Relaxed surfaces of NAlTi2 (P63/mmc)

Miller indices refer to the conventional cell with roughly a = 3.0 Å, c = 13.6 Å. A slab's termination, or an adsorbate's site, needn't be the most stable one. Unless it was free, the lattice is the bulk crystal's, which may come from another functional.

A (0001) slab (2 Al, 2 N and 4 Ti atoms), relaxed in RPBE with the first 3 atoms held:
8
Lattice="3.0126 0 0 -1.5063 2.6089 0 0 0 26.1747" pbc="T T F"
Al 1.506 0.87 11.956
Ti 0 1.739 14.218
N 0 0 15.391
Ti 1.506 0.87 7.378
N 0 0 8.513
Ti 0 1.739 9.681
Ti 1.506 0.87 16.575
Al 0 1.739 18.829

A (0001) slab with CO added as an adsorbate (6 Al, 1 C, 6 N, 1 O and 12 Ti atoms), relaxed in RPBE with the first 15 atoms held:
26
Lattice="0 5.2179 0 -4.5188 2.6089 0 0 0 26.1747" pbc="T T F"
Al -3.013 1.739 6.096
Al 0 1.739 6.096
Al -1.506 4.348 6.096
Ti -1.506 0.87 8.35
Ti -3.013 3.479 8.35
Ti 0 3.479 8.35
N 0 0 9.534
N -1.506 2.609 9.534
N -3.013 5.218 9.534
Ti -3.013 1.739 10.706
Ti 0 1.739 10.706
Ti -1.506 4.348 10.706
Al -1.506 0.87 12.968
Al -3.013 3.479 12.968
Al 0 3.479 12.968
Ti -3.01 1.743 15.245
Ti -4.514 4.349 15.245
Ti -1.513 4.345 15.191
N -1.496 2.628 16.404
N -2.991 5.218 16.404
N -0.015 5.21 16.385
Ti -0.043 3.524 17.577
Ti -1.488 6.028 17.577
Ti -2.908 3.54 17.661
C -1.578 4.307 18.898
O -0.45 4.958 19.207

A (0001) slab with CO added as an adsorbate (6 Al, 1 C, 6 N, 1 O and 12 Ti atoms), relaxed in RPBE with the first 15 atoms held:
26
Lattice="0 5.2179 0 -4.5188 2.6089 0 0 0 26.1747" pbc="T T F"
Al -3.013 1.739 6.096
Al 0 1.739 6.096
Al -1.506 4.348 6.096
Ti -1.506 0.87 8.35
Ti -3.013 3.479 8.35
Ti 0 3.479 8.35
N 0 0 9.534
N -1.506 2.609 9.534
N -3.013 5.218 9.534
Ti -3.013 1.739 10.706
Ti 0 1.739 10.706
Ti -1.506 4.348 10.706
Al -1.506 0.87 12.968
Al -3.013 3.479 12.968
Al 0 3.479 12.968
Ti -2.988 1.743 15.246
Ti -4.503 4.368 15.246
Ti -1.537 4.331 15.259
N -0.001 5.218 16.292
N -1.502 2.624 16.448
N -2.997 5.214 16.448
Ti -1.438 0.855 17.539
Ti -4.497 6.154 17.539
Ti -3.102 3.427 17.686
C -4.422 2.665 18.94
O -1.07 4.6 19.09
